Relaxed structures from a DFT study of the etch step (*Si)GeHF2 + HF(g) + H2O(g) → *SiH + GeHF3(g) + H2O(g) (HF breaking the last Ge-Si back bond, with H2O as the proton's relay) on Si(111), with one H on each top Si atom

They can include metastable forms, forms that only their symmetry keeps from distorting, and reference structures, such as a clean host or a free molecule. Many lattices were held, and may come from another functional. Learned potentials proposed many of the starting structures, and made any amorphous part.

A slab (3 F, 1 Ge, 21 H, 1 O and 54 Si atoms), relaxed in r2SCAN+rVV10 with the first 27 atoms held:
80
Lattice="11.531 0 0 -5.7655 9.9861 0 0 0 27.5" pbc="T T F"
H 1.922 1.11 6
H 5.765 1.11 6
H 9.609 1.11 6
H 0 4.438 6
H 3.844 4.438 6
H 7.687 4.438 6
H -1.922 7.767 6
H 1.922 7.767 6
H 5.766 7.767 6
Si 1.922 1.11 7.496
Si 5.765 1.11 7.496
Si 9.609 1.11 7.496
Si 0 4.438 7.496
Si 3.844 4.438 7.496
Si 7.687 4.438 7.496
Si -1.922 7.767 7.496
Si 1.922 7.767 7.496
Si 5.766 7.767 7.496
Si 0 0 8.28
Si 3.844 0 8.28
Si 7.687 0 8.28
Si -1.922 3.329 8.28
Si 1.922 3.329 8.28
Si 5.766 3.329 8.28
Si -3.844 6.657 8.28
Si 0 6.657 8.28
Si 3.844 6.657 8.28
Si 0 0.006 10.625
Si 3.848 0 10.623
Si 7.686 0.001 10.625
Si -1.918 3.327 10.628
Si 1.92 3.329 10.632
Si 5.765 3.332 10.633
Si 7.683 6.649 10.624
Si 0.001 6.657 10.628
Si 3.846 6.654 10.634
Si 0.002 2.22 11.431
Si 3.843 2.217 11.413
Si 7.689 2.219 11.41
Si -1.923 5.547 11.402
Si 1.923 5.547 11.425
Si 5.765 5.547 11.441
Si -3.84 8.872 11.381
Si 0.002 8.876 11.413
Si 3.843 8.878 11.401
Si -1.915 5.546 13.745
Si -3.83 8.88 13.714
Si 3.843 8.883 13.746
Si 0.007 2.222 13.789
Si 3.84 2.205 13.766
Si 7.691 2.223 13.758
Si 1.91 5.549 13.784
Si 5.792 5.56 13.81
Si -0.001 8.875 13.765
Si 1.922 1.085 14.53
Si 5.774 1.109 14.522
Si 9.609 1.108 14.522
Si 3.854 4.438 14.503
Si 7.714 4.431 14.541
Si -1.928 7.762 14.51
Si 1.929 7.776 14.527
Si 5.78 7.802 14.501
Si -0.013 4.442 14.552
H 1.929 0.972 16.014
H 5.773 1.115 16.019
H 9.594 1.089 16.019
H 7.758 4.404 16.03
H -0.073 4.485 16.039
H -1.951 7.767 16.005
H 1.933 7.8 16.021
H 5.812 7.904 15.988
F 2.065 3.299 16.917
Ge 3.573 4.214 16.861
F 5.747 5.628 17.231
F 2.934 5.705 17.58
H 5.437 6.416 17.732
H 4.415 3.527 17.926
H 4.727 8.344 18.035
H 3.815 7.116 18.291
O 4.697 7.487 18.475

A slab (3 F, 1 Ge, 21 H, 1 O and 54 Si atoms), relaxed in r2SCAN+rVV10 with the first 27 atoms held:
80
Lattice="11.531 0 0 -5.7655 9.9861 0 0 0 27.5" pbc="T T F"
H 1.922 1.11 6
H 5.765 1.11 6
H 9.609 1.11 6
H 0 4.438 6
H 3.844 4.438 6
H 7.687 4.438 6
H -1.922 7.767 6
H 1.922 7.767 6
H 5.766 7.767 6
Si 1.922 1.11 7.496
Si 5.765 1.11 7.496
Si 9.609 1.11 7.496
Si 0 4.438 7.496
Si 3.844 4.438 7.496
Si 7.687 4.438 7.496
Si -1.922 7.767 7.496
Si 1.922 7.767 7.496
Si 5.766 7.767 7.496
Si 0 0 8.28
Si 3.844 0 8.28
Si 7.687 0 8.28
Si -1.922 3.329 8.28
Si 1.922 3.329 8.28
Si 5.766 3.329 8.28
Si -3.844 6.657 8.28
Si 0 6.657 8.28
Si 3.844 6.657 8.28
Si 0.001 0 10.627
Si 3.845 0 10.629
Si 7.69 0.001 10.628
Si -1.922 3.327 10.629
Si 1.924 3.326 10.629
Si 5.767 3.326 10.63
Si -3.84 6.656 10.628
Si 0.004 6.655 10.626
Si 3.846 6.657 10.628
Si 0.001 2.218 11.415
Si 3.845 2.217 11.419
Si 7.689 2.219 11.421
Si -1.917 5.547 11.41
Si 1.926 5.545 11.414
Si 5.769 5.546 11.411
Si -3.842 8.875 11.412
Si 0.003 8.874 11.406
Si 3.846 8.876 11.413
Si 0.003 2.219 13.766
Si 3.843 2.218 13.774
Si 7.69 2.221 13.775
Si -1.915 5.547 13.758
Si 1.929 5.544 13.765
Si 5.77 5.543 13.76
Si -3.84 8.877 13.762
Si 0.003 8.871 13.753
Si 3.846 8.877 13.764
Si 1.922 1.107 14.531
Si 5.767 1.1 14.515
Si 9.613 1.109 14.527
Si 0.005 4.438 14.527
Si 3.85 4.438 14.531
Si 7.697 4.445 14.525
Si -1.918 7.766 14.519
Si 1.924 7.765 14.522
Si 5.769 7.763 14.517
H 1.915 1.099 16.025
H 5.763 1.06 16.011
H 9.615 1.105 16.023
H 0 4.444 16.022
H 3.847 4.447 16.022
H 7.713 4.471 16.018
H -1.914 7.771 16.016
H 1.917 7.774 16.017
H 5.771 7.759 16.015
F 6.311 3.149 17.71
F 3.586 2.462 17.842
H 5.243 5.461 17.894
O 4.507 5.155 18.435
Ge 5.1 2.346 18.627
H 5.478 0.894 18.809
H 4.768 5.346 19.342
F 5.012 3.08 20.18

A slab (3 F, 1 Ge, 21 H, 1 O and 54 Si atoms), relaxed in r2SCAN+rVV10 with the first 27 atoms held:
80
Lattice="11.531 0 0 -5.7655 9.9861 0 0 0 27.5" pbc="T T F"
H 1.922 1.11 6
H 5.765 1.11 6
H 9.609 1.11 6
H 0 4.438 6
H 3.844 4.438 6
H 7.687 4.438 6
H -1.922 7.767 6
H 1.922 7.767 6
H 5.766 7.767 6
Si 1.922 1.11 7.496
Si 5.765 1.11 7.496
Si 9.609 1.11 7.496
Si 0 4.438 7.496
Si 3.844 4.438 7.496
Si 7.687 4.438 7.496
Si -1.922 7.767 7.496
Si 1.922 7.767 7.496
Si 5.766 7.767 7.496
Si 0 0 8.28
Si 3.844 0 8.28
Si 7.687 0 8.28
Si -1.922 3.329 8.28
Si 1.922 3.329 8.28
Si 5.766 3.329 8.28
Si -3.844 6.657 8.28
Si 0 6.657 8.28
Si 3.844 6.657 8.28
Si 0.001 0.006 10.629
Si 7.687 0.004 10.63
Si -1.921 3.329 10.636
Si 1.917 3.326 10.63
Si 5.772 3.324 10.629
Si -3.835 6.656 10.626
Si -0.005 6.657 10.63
Si 3.843 6.66 10.618
Si -1.921 9.981 10.624
Si -0.002 2.221 11.439
Si 3.844 2.214 11.401
Si 7.692 2.219 11.436
Si -1.921 5.544 11.435
Si 1.925 5.55 11.4
Si 5.767 5.55 11.388
Si -3.845 8.875 11.408
Si 0.002 8.877 11.413
Si 3.845 8.875 11.402
Si 3.85 2.19 13.749
Si 1.907 5.559 13.747
Si 5.789 5.556 13.727
Si 3.843 8.873 13.745
Si -0.004 2.223 13.802
Si 7.696 2.222 13.797
Si -1.922 5.543 13.794
Si -3.842 8.866 13.756
Si 0.002 8.869 13.763
Si 3.852 4.435 14.428
Si 1.923 1.097 14.523
Si 5.774 1.099 14.532
Si 9.611 1.086 14.546
Si -1.92 7.768 14.534
Si 1.928 7.771 14.529
Si 5.76 7.765 14.515
Si 0.011 4.448 14.553
Si 7.678 4.444 14.553
H 9.609 0.983 16.033
H 1.964 1.069 16.019
H 5.742 1.101 16.027
H 0.091 4.526 16.035
H 7.57 4.504 16.035
H -1.925 7.788 16.028
H 1.922 7.77 16.02
H 5.763 7.754 16.01
Ge 3.896 4.429 16.806
F 9.514 3.382 16.984
H -1.223 2.994 17.378
F 2.445 3.584 17.375
F 3.588 6.047 17.376
H 0.191 1.441 17.685
H 5.002 3.877 17.706
H 0.883 2.815 17.78
O 0.05 2.35 17.967

A slab (3 F, 1 Ge, 21 H, 1 O and 54 Si atoms), relaxed in r2SCAN+rVV10 with the first 27 atoms held:
80
Lattice="11.531 0 0 -5.7655 9.9861 0 0 0 27.5" pbc="T T F"
H 1.922 1.11 6
H 5.765 1.11 6
H 9.609 1.11 6
H 0 4.438 6
H 3.844 4.438 6
H 7.687 4.438 6
H -1.922 7.767 6
H 1.922 7.767 6
H 5.766 7.767 6
Si 1.922 1.11 7.496
Si 5.765 1.11 7.496
Si 9.609 1.11 7.496
Si 0 4.438 7.496
Si 3.844 4.438 7.496
Si 7.687 4.438 7.496
Si -1.922 7.767 7.496
Si 1.922 7.767 7.496
Si 5.766 7.767 7.496
Si 0 0 8.28
Si 3.844 0 8.28
Si 7.687 0 8.28
Si -1.922 3.329 8.28
Si 1.922 3.329 8.28
Si 5.766 3.329 8.28
Si -3.844 6.657 8.28
Si 0 6.657 8.28
Si 3.844 6.657 8.28
Si 0.001 -0.001 10.624
Si 3.844 0.002 10.627
Si 7.689 0.004 10.628
Si 1.924 3.329 10.63
Si 5.767 3.33 10.635
Si 9.606 3.325 10.626
Si 0.006 6.657 10.617
Si 3.845 6.656 10.632
Si 7.682 6.657 10.629
Si 0.001 2.217 11.406
Si 3.846 2.221 11.425
Si 7.687 2.22 11.431
Si 1.923 5.548 11.418
Si 5.763 5.546 11.438
Si -1.917 5.551 11.383
Si -3.843 8.878 11.411
Si 0.002 8.873 11.394
Si 3.846 8.877 11.411
Si -1.913 5.554 13.718
Si 0.006 8.872 13.733
Si -0.003 2.22 13.752
Si 3.852 2.202 13.785
Si 7.686 2.217 13.791
Si 1.91 5.555 13.772
Si 5.778 5.554 13.806
Si -3.839 8.875 13.76
Si 3.842 8.878 13.76
Si 1.914 1.108 14.524
Si 5.773 1.082 14.54
Si 9.616 1.107 14.529
Si -0.014 4.435 14.515
Si 3.835 4.434 14.517
Si 7.722 4.448 14.52
Si -1.911 7.762 14.504
Si 1.921 7.777 14.528
Si 5.767 7.783 14.537
H 5.76 0.982 16.024
H 1.906 1.111 16.021
H 9.631 1.105 16.024
H -0.067 4.421 16.005
H 7.841 4.515 16.004
H -1.906 7.744 16
H 1.911 7.816 16.018
H 5.776 7.807 16.031
Ge 3.563 4.53 16.897
F 5.853 3.268 16.984
F 2.063 5.417 17.136
H 6.366 3.803 17.635
F 4.642 5.751 17.607
H 3.436 3.406 17.918
H 7.728 5.189 18.374
H 6.198 5.454 18.435
O 6.888 4.79 18.622

A slab (3 F, 1 Ge, 21 H, 1 O and 54 Si atoms), relaxed in r2SCAN+rVV10 with the first 27 atoms held:
80
Lattice="11.531 0 0 -5.7655 9.9861 0 0 0 27.5" pbc="T T F"
H 1.922 1.11 6
H 5.765 1.11 6
H 9.609 1.11 6
H 0 4.438 6
H 3.844 4.438 6
H 7.687 4.438 6
H -1.922 7.767 6
H 1.922 7.767 6
H 5.766 7.767 6
Si 1.922 1.11 7.496
Si 5.765 1.11 7.496
Si 9.609 1.11 7.496
Si 0 4.438 7.496
Si 3.844 4.438 7.496
Si 7.687 4.438 7.496
Si -1.922 7.767 7.496
Si 1.922 7.767 7.496
Si 5.766 7.767 7.496
Si 0 0 8.28
Si 3.844 0 8.28
Si 7.687 0 8.28
Si -1.922 3.329 8.28
Si 1.922 3.329 8.28
Si 5.766 3.329 8.28
Si -3.844 6.657 8.28
Si 0 6.657 8.28
Si 3.844 6.657 8.28
Si 7.691 0.001 10.619
Si -1.922 3.333 10.629
Si 1.92 3.327 10.626
Si 5.769 3.332 10.63
Si -3.842 6.657 10.635
Si -0.008 6.656 10.626
Si 3.849 6.656 10.63
Si -5.76 9.983 10.629
Si -1.925 9.978 10.626
Si -0.002 2.217 11.411
Si 3.846 2.213 11.396
Si 7.689 2.216 11.406
Si -1.924 5.547 11.437
Si 1.919 5.55 11.4
Si 5.769 5.548 11.436
Si -3.843 8.872 11.435
Si 0.007 8.878 11.396
Si 3.845 8.878 11.405
Si 3.847 2.188 13.743
Si 7.689 2.221 13.749
Si 1.896 5.561 13.748
Si 0.001 8.876 13.735
Si 3.847 8.874 13.75
Si -0.003 2.216 13.76
Si -1.931 5.554 13.796
Si 5.794 5.556 13.802
Si -3.837 8.863 13.794
Si 3.833 4.43 14.433
Si 1.917 1.106 14.521
Si 5.779 1.1 14.517
Si 9.604 1.105 14.515
Si -0.006 4.432 14.528
Si -1.897 7.777 14.55
Si 1.922 7.778 14.517
Si 7.699 4.413 14.57
Si 5.754 7.779 14.557
H 1.933 1.137 16.017
H 5.765 1.095 16.011
H 9.601 1.108 16.01
H 0.029 4.428 16.024
H -1.803 7.834 16.032
H 1.913 7.772 16.011
H 5.686 7.822 16.043
H 7.703 4.331 16.053
Ge 3.757 4.309 16.803
F -3.675 6.678 17.029
F 5.278 3.707 17.411
F 3.811 5.947 17.487
H 2.68 3.612 17.639
H 7.19 6.631 17.732
H 5.253 6.367 18.409
O 6.103 6.606 18.821
H 5.965 7.476 19.21

A slab (3 F, 1 Ge, 21 H, 1 O and 54 Si atoms), relaxed in r2SCAN+rVV10 with the first 27 atoms held:
80
Lattice="11.531 0 0 -5.7655 9.9861 0 0 0 27.5" pbc="T T F"
H 1.922 1.11 6
H 5.765 1.11 6
H 9.609 1.11 6
H 0 4.438 6
H 3.844 4.438 6
H 7.687 4.438 6
H -1.922 7.767 6
H 1.922 7.767 6
H 5.766 7.767 6
Si 1.922 1.11 7.496
Si 5.765 1.11 7.496
Si 9.609 1.11 7.496
Si 0 4.438 7.496
Si 3.844 4.438 7.496
Si 7.687 4.438 7.496
Si -1.922 7.767 7.496
Si 1.922 7.767 7.496
Si 5.766 7.767 7.496
Si 0 0 8.28
Si 3.844 0 8.28
Si 7.687 0 8.28
Si -1.922 3.329 8.28
Si 1.922 3.329 8.28
Si 5.766 3.329 8.28
Si -3.844 6.657 8.28
Si 0 6.657 8.28
Si 3.844 6.657 8.28
Si 0.001 0.005 10.624
Si 3.847 0 10.623
Si 7.686 0.001 10.624
Si -1.918 3.327 10.627
Si 1.92 3.329 10.632
Si 5.765 3.332 10.633
Si 0.002 6.657 10.628
Si 3.846 6.654 10.633
Si 7.683 6.651 10.624
Si 0.002 2.22 11.428
Si 3.843 2.218 11.414
Si 7.688 2.219 11.409
Si -1.922 5.547 11.401
Si 1.923 5.547 11.425
Si 5.766 5.547 11.441
Si -3.841 8.873 11.386
Si 0.003 8.877 11.411
Si 3.844 8.878 11.4
Si -1.914 5.546 13.742
Si -3.831 8.879 13.721
Si 3.843 8.882 13.744
Si 0.008 2.221 13.786
Si 3.84 2.204 13.768
Si 7.692 2.221 13.756
Si 1.911 5.549 13.785
Si 5.794 5.559 13.81
Si 0.002 8.874 13.761
Si 1.921 1.086 14.533
Si 5.775 1.108 14.521
Si 9.61 1.108 14.519
Si -0.012 4.441 14.549
Si 3.856 4.438 14.502
Si 7.717 4.429 14.538
Si -1.924 7.762 14.508
Si 1.93 7.776 14.528
Si 5.776 7.8 14.505
H 1.926 0.987 16.019
H 5.775 1.11 16.017
H 9.593 1.091 16.015
H 7.766 4.398 16.027
H -0.072 4.48 16.036
H -1.938 7.767 16.003
H 1.933 7.801 16.022
H 5.792 7.897 15.993
F 2.072 3.336 16.949
Ge 3.592 4.226 16.864
F 5.811 5.605 17.214
F 2.996 5.73 17.594
H 5.525 6.367 17.764
H 4.443 3.527 17.915
H 4.854 8.288 18.217
H 3.92 7.061 18.38
O 4.81 7.4 18.588
